Relaxed structures from a DFT study of Hg on Zn's site at the I1 stacking fault on (0001) in ZnO (P63mc)

They can include metastable forms and reference structures, such as a clean host or a free molecule. Learned potentials proposed many of the starting structures, and made any amorphous part.

A guest at one site (HgO108Zn107), relaxed in r2SCAN:
216
Lattice="9.7068 -5.6042 0 0 11.2085 0 -1.6178 0.934 23.4646" pbc="T T T"
Zn 8.083 -2.797 0.003
Zn 0.004 0.002 0
Zn 6.466 0.002 0
Zn 9.698 0.001 0.003
Zn 8.094 2.807 0.003
Zn 3.235 5.598 0
Zn 6.478 5.606 0.003
Zn 1.619 8.398 0.003
Zn 4.851 8.398 0.003
Zn 3.235 -0.051 0.053
Zn 1.574 2.826 0.052
Zn 4.896 2.826 0.052
O 8.086 -2.802 1.978
O 3.235 -0.024 2.025
O 6.472 -0.001 1.977
O 1.597 2.813 2.024
O 4.873 2.813 2.025
O 8.091 2.802 1.978
O -0.002 5.605 1.978
O 3.235 5.604 1.977
O 6.473 5.605 1.978
O 1.617 8.403 1.978
O 4.854 8.403 1.978
O -0.001 11.207 1.977
Zn 6.471 -3.737 2.608
Zn 4.865 -0.943 2.624
Zn 8.09 -0.935 2.608
Zn -0.013 1.861 2.624
Zn 3.235 1.867 2.587
Zn 6.484 1.861 2.624
Zn 1.617 4.683 2.624
Zn 4.854 4.684 2.624
Zn 8.088 4.669 2.608
Zn 0 7.471 2.609
Zn 3.235 7.473 2.608
Zn 1.606 10.266 2.624
O 6.471 -3.737 4.584
O 4.859 -0.938 4.597
O 8.09 -0.935 4.583
O -0.005 1.865 4.596
O 3.235 1.868 4.576
O 6.477 1.865 4.597
O 1.618 4.676 4.596
O 4.854 4.676 4.597
O 8.089 4.67 4.583
O 0 7.472 4.584
O 3.236 7.472 4.584
O 1.613 10.271 4.597
Zn 8.086 -2.801 5.217
Zn 3.236 0.003 5.204
Zn 6.475 -0.002 5.221
Zn 1.62 2.8 5.206
Zn 4.851 2.8 5.204
Zn 8.092 2.804 5.216
Zn -0.003 5.605 5.217
Zn 3.235 5.607 5.221
Zn 6.475 5.605 5.217
Zn 1.618 8.402 5.217
Zn 4.853 8.402 5.216
Zn -0.003 11.207 5.221
O 8.089 -2.802 7.191
O -0.001 0 7.194
O 3.236 0.001 7.183
O 6.473 -0.001 7.194
O 1.618 2.802 7.184
O 4.853 2.801 7.183
O 8.091 2.803 7.19
O -0.001 5.604 7.191
O 3.235 5.605 7.194
O 6.473 5.605 7.191
O 1.618 8.404 7.191
O 4.853 8.404 7.19
Zn 6.472 -3.736 7.817
Zn 1.62 -0.934 7.812
Zn 4.851 -0.934 7.812
Zn 8.09 -0.935 7.818
Zn 0.002 1.87 7.815
Zn 3.235 1.868 7.812
Zn 6.47 1.87 7.812
Zn 1.617 4.667 7.815
Zn 4.854 4.668 7.812
Zn 8.089 4.67 7.818
Zn 0 7.471 7.817
Zn 3.236 7.472 7.818
O 6.473 -3.735 9.791
O 1.618 -0.934 9.787
O 4.852 -0.934 9.787
O 8.09 -0.935 9.792
O 0.001 1.869 9.791
O 3.235 1.868 9.788
O 6.47 1.87 9.787
O 1.618 4.669 9.791
O 4.853 4.669 9.787
O 8.091 4.67 9.792
O 0 7.471 9.791
O 3.236 7.471 9.792
Zn 4.854 -2.801 10.416
Zn 8.091 -2.802 10.42
Zn 0.002 0 10.418
Zn 3.235 0.001 10.417
Zn 6.47 0.001 10.411
Zn 1.619 2.802 10.421
Zn 4.853 2.802 10.417
Zn 8.088 2.801 10.416
Zn 0.001 5.603 10.42
Zn 3.236 5.602 10.417
Zn 6.471 5.604 10.413
Zn 1.618 8.407 10.413
O 4.853 -2.802 12.395
O 8.09 -2.801 12.4
O 0.002 0 12.399
O 3.234 0 12.398
O 6.471 0 12.39
O 1.618 2.802 12.402
O 4.852 2.804 12.398
O 8.089 2.802 12.395
O -0.001 5.602 12.4
O 3.237 5.603 12.398
O 6.47 5.604 12.392
O 1.618 8.407 12.392
Zn 6.47 -1.866 13.022
Zn 1.618 0.934 13.03
Zn 4.855 0.933 13.017
Zn 8.086 0.934 13.022
Zn 0.001 3.736 13.03
Zn 3.236 3.736 13.03
Zn 6.473 3.738 13.021
Zn 1.618 6.541 13.018
Zn 4.856 6.539 13.022
Zn 8.087 6.537 13.018
Zn 0 9.338 13.022
Zn 3.235 9.338 13.022
O 6.466 -1.864 14.996
O 1.617 0.934 15.009
O 4.857 0.931 14.991
O 8.083 0.935 14.996
O 0 3.736 15.009
O 3.235 3.736 15.008
O 6.475 3.74 14.995
O 1.618 6.543 14.991
O 4.858 6.54 14.996
O 8.084 6.535 14.991
O 0.001 9.335 14.996
O 3.234 9.335 14.996
Zn 4.853 -2.802 15.628
Zn 8.079 -2.807 15.614
Zn 3.244 -0.006 15.615
Zn 6.471 0 15.633
Zn 1.618 2.802 15.635
Zn 4.862 2.797 15.614
Zn 8.088 2.802 15.628
Zn -0.001 5.614 15.614
Zn 3.236 5.614 15.614
Zn 6.47 5.604 15.633
Zn 1.617 8.407 15.633
Zn -0.009 11.203 15.615
O 4.852 -2.802 17.601
O 8.069 -2.814 17.587
O 3.254 -0.01 17.587
O 6.473 -0.002 17.609
O 1.617 2.802 17.626
O 4.871 2.79 17.587
O 8.088 2.802 17.601
O 0 5.626 17.587
O 3.234 5.626 17.587
O 6.467 5.602 17.609
O 1.617 8.41 17.609
O -0.02 11.198 17.587
Zn 6.466 -1.87 18.237
Zn 1.617 0.904 18.182
Zn 4.855 0.932 18.238
Zn 8.087 0.938 18.237
Zn 6.474 3.735 18.237
Zn -0.027 3.751 18.18
Zn 3.261 3.751 18.181
Zn 1.617 6.541 18.238
Zn 4.854 6.542 18.237
Zn 8.086 6.537 18.238
Zn -0.004 9.338 18.237
Zn 3.238 9.338 18.237
O 1.617 0.705 20.133
O -0.203 3.852 20.131
O 3.435 3.851 20.132
O 8.095 -4.667 20.22
O 6.434 -1.854 20.213
O 4.846 0.938 20.221
O 8.057 0.958 20.213
O 6.506 3.75 20.213
O 1.617 6.53 20.221
O 4.883 6.562 20.213
O -0.006 9.302 20.213
O 3.24 9.302 20.213
Zn 6.467 0.001 20.848
Zn 6.473 5.605 20.848
Zn 1.617 8.403 20.848
Zn 4.852 -2.802 20.863
Zn 8.029 -2.805 20.854
Zn 3.265 -0.049 20.855
Hg 1.615 2.805 20.874
Zn 4.911 2.799 20.855
Zn 8.088 2.802 20.863
Zn -0.028 5.656 20.854
Zn 3.262 5.655 20.855
Zn -0.031 11.16 20.855
O 8.083 -2.8 22.833
O 3.235 -0.007 22.833
O 6.466 0.002 22.83
O 4.858 2.805 22.833
O 8.089 2.801 22.84
O -0.006 5.606 22.833
O 3.24 5.606 22.833
O 6.475 5.606 22.83
O 1.617 8.401 22.831
O 4.853 8.406 22.84
O -0.001 11.202 22.833
O 1.617 2.801 23.11

A guest at one site (HgO108Zn107), relaxed in r2SCAN:
216
Lattice="9.7068 -5.6042 0 0 11.2085 0 -1.6178 0.934 23.4646" pbc="T T T"
Zn 6.471 0 0.004
Zn 3.235 5.604 0.004
Hg 0 11.207 0.014
O 4.857 -2.805 1.972
O 8.089 -2.796 1.975
O 3.24 -0.003 1.975
O 6.471 0 1.982
O 1.617 2.808 1.975
O 4.849 2.8 1.972
O 8.083 2.799 1.975
O 0 5.609 1.972
O 3.235 5.604 1.982
O 6.466 5.601 1.974
O 1.623 8.404 1.975
O 0 0 2.251
Zn 6.475 -3.739 2.606
Zn 4.859 -0.94 2.609
Zn 8.091 -0.926 2.609
Zn 3.231 1.866 2.606
Zn 6.463 1.866 2.609
Zn 1.615 4.678 2.609
Zn 4.847 4.665 2.609
Zn 0 7.478 2.606
Zn 3.243 7.47 2.609
Zn 1.66 -0.959 2.659
Zn 0 1.917 2.658
Zn 8.046 4.646 2.659
O 6.47 -3.736 4.583
O 1.638 -0.946 4.631
O 4.856 -0.935 4.584
O 8.088 -0.932 4.584
O 0 1.892 4.631
O 3.236 1.869 4.583
O 6.469 1.866 4.584
O 1.618 4.673 4.584
O 4.851 4.67 4.584
O 8.068 4.658 4.631
O 0 7.471 4.583
O 3.237 7.471 4.584
Zn 4.852 -2.802 5.214
Zn 8.077 -2.794 5.23
Zn 0 0 5.193
Zn 3.248 0.006 5.23
Zn 6.471 0 5.214
Zn 1.629 2.81 5.23
Zn 4.854 2.803 5.214
Zn 8.088 2.788 5.23
Zn 0 5.603 5.214
Zn 3.235 5.604 5.214
Zn 6.458 5.611 5.23
Zn 1.618 8.392 5.23
O 4.853 -2.802 7.189
O 8.083 -2.799 7.202
O -0.001 0 7.182
O 3.241 0.003 7.203
O 6.471 0 7.19
O 1.623 2.805 7.202
O 4.854 2.802 7.189
O 8.088 2.796 7.202
O 0 5.603 7.189
O 3.235 5.604 7.19
O 6.465 5.607 7.202
O 1.618 8.4 7.202
Zn 6.468 -3.735 7.827
Zn 1.615 -0.932 7.81
Zn 4.856 -0.936 7.822
Zn 8.089 -0.931 7.822
Zn 0 1.865 7.811
Zn 3.238 1.87 7.826
Zn 6.468 1.866 7.822
Zn 1.617 4.674 7.822
Zn 4.85 4.668 7.823
Zn 8.091 4.672 7.811
Zn -0.001 7.468 7.826
Zn 3.239 7.471 7.822
O 6.47 -3.736 9.8
O 1.617 -0.934 9.789
O 4.854 -0.936 9.796
O 8.089 -0.933 9.796
O 0 1.868 9.79
O 3.236 1.869 9.799
O 6.47 1.867 9.796
O 1.618 4.672 9.796
O 4.853 4.669 9.797
O 8.089 4.67 9.79
O -0.001 7.471 9.799
O 3.237 7.472 9.796
Zn 4.853 -2.802 10.427
Zn 8.091 -2.803 10.422
Zn -0.001 0 10.418
Zn 3.234 -0.001 10.419
Zn 6.471 -0.001 10.424
Zn 1.615 2.802 10.421
Zn 4.854 2.802 10.425
Zn 8.088 2.804 10.421
Zn 0 5.603 10.425
Zn 3.236 5.605 10.424
Zn 6.473 5.603 10.422
Zn 1.618 8.408 10.419
O 4.854 -2.803 12.406
O 8.089 -2.803 12.403
O -0.001 0 12.4
O 3.234 0 12.399
O 6.47 -0.002 12.403
O 1.616 2.801 12.402
O 4.854 2.802 12.404
O 8.088 2.803 12.402
O 0 5.603 12.404
O 3.236 5.605 12.403
O 6.472 5.604 12.403
O 1.617 8.407 12.399
Zn 8.089 -4.671 13.032
Zn 3.234 -1.868 13.025
Zn 6.473 -1.869 13.031
Zn 1.616 0.933 13.028
Zn 4.852 0.933 13.027
Zn 8.088 0.934 13.025
Zn -0.001 3.735 13.031
Zn 3.235 3.736 13.025
Zn 6.471 3.737 13.031
Zn 1.618 6.539 13.027
Zn 4.855 6.537 13.031
Zn 0 9.341 13.028
O 8.089 -4.671 15.008
O 3.234 -1.868 14.999
O 6.473 -1.868 15.007
O 1.616 0.932 15.004
O 4.853 0.933 15.001
O 8.089 0.933 14.999
O -0.002 3.736 15.006
O 3.235 3.736 14.999
O 6.47 3.737 15.007
O 1.617 6.538 15.001
O 4.854 6.536 15.007
O 0.001 9.342 15.004
Zn 4.851 -2.801 15.624
Zn 8.089 -2.803 15.636
Zn 0 0 15.635
Zn 3.237 -0.002 15.628
Zn 6.471 0.002 15.628
Zn 1.619 2.802 15.624
Zn 4.85 2.801 15.627
Zn 8.089 2.8 15.624
Zn -0.001 5.606 15.627
Zn 3.233 5.602 15.628
Zn 6.471 5.604 15.636
Zn 1.619 8.405 15.628
O 4.848 -2.8 17.597
O 8.089 -2.803 17.615
O 0 0 17.614
O 3.239 -0.004 17.601
O 6.472 0.005 17.602
O 1.622 2.804 17.597
O 4.848 2.8 17.601
O 8.089 2.796 17.597
O -0.001 5.609 17.601
O 3.231 5.6 17.602
O 6.471 5.604 17.615
O 1.623 8.404 17.601
Zn 8.089 -4.671 18.241
Zn 3.235 -1.868 18.239
Zn 6.462 -1.863 18.22
Zn 1.627 0.938 18.221
Zn 4.853 0.934 18.234
Zn 8.089 0.933 18.239
Zn 0.008 3.741 18.22
Zn 3.236 3.736 18.239
Zn 6.47 3.725 18.22
Zn 1.617 6.538 18.234
Zn 4.844 6.542 18.22
Zn 0 9.33 18.22
O 8.089 -4.671 20.232
O 3.232 -1.867 20.215
O 6.452 -1.858 20.193
O 1.636 0.945 20.193
O 4.853 0.933 20.207
O 8.089 0.93 20.215
O 0.019 3.746 20.193
O 3.238 3.737 20.215
O 6.472 3.714 20.193
O 1.617 6.538 20.207
O 4.834 6.549 20.193
O -0.001 9.318 20.193
Zn 4.851 -2.801 20.844
Zn 8.089 -2.772 20.787
Zn 0.026 -0.016 20.787
Zn 3.239 0.001 20.843
Zn 6.468 0.002 20.843
Zn 1.62 2.803 20.844
Zn 4.852 2.798 20.843
Zn 8.089 2.799 20.844
Zn 0.002 5.606 20.843
Zn 3.231 5.605 20.843
Zn 6.444 5.589 20.786
Zn 1.618 8.402 20.843
O 8.089 -2.572 22.739
O 0.201 -0.116 22.739
O 6.27 5.488 22.738
O 4.86 -2.806 22.826
O 3.272 -0.015 22.819
O 6.465 0.038 22.819
O 1.611 2.798 22.827
O 4.823 2.778 22.819
O 8.089 2.81 22.826
O 0.006 5.642 22.819
O 3.199 5.59 22.819
O 1.648 8.382 22.819
Zn 3.239 -1.87 23.454
Zn 6.44 -1.82 23.461
Zn 1.676 0.936 23.461
Zn 3.232 3.734 23.454
Zn 6.444 3.684 23.461
Zn 0.031 3.785 23.461
Zn -1.618 6.541 23.454
Zn 4.795 6.54 23.461
Zn 0.027 9.288 23.461
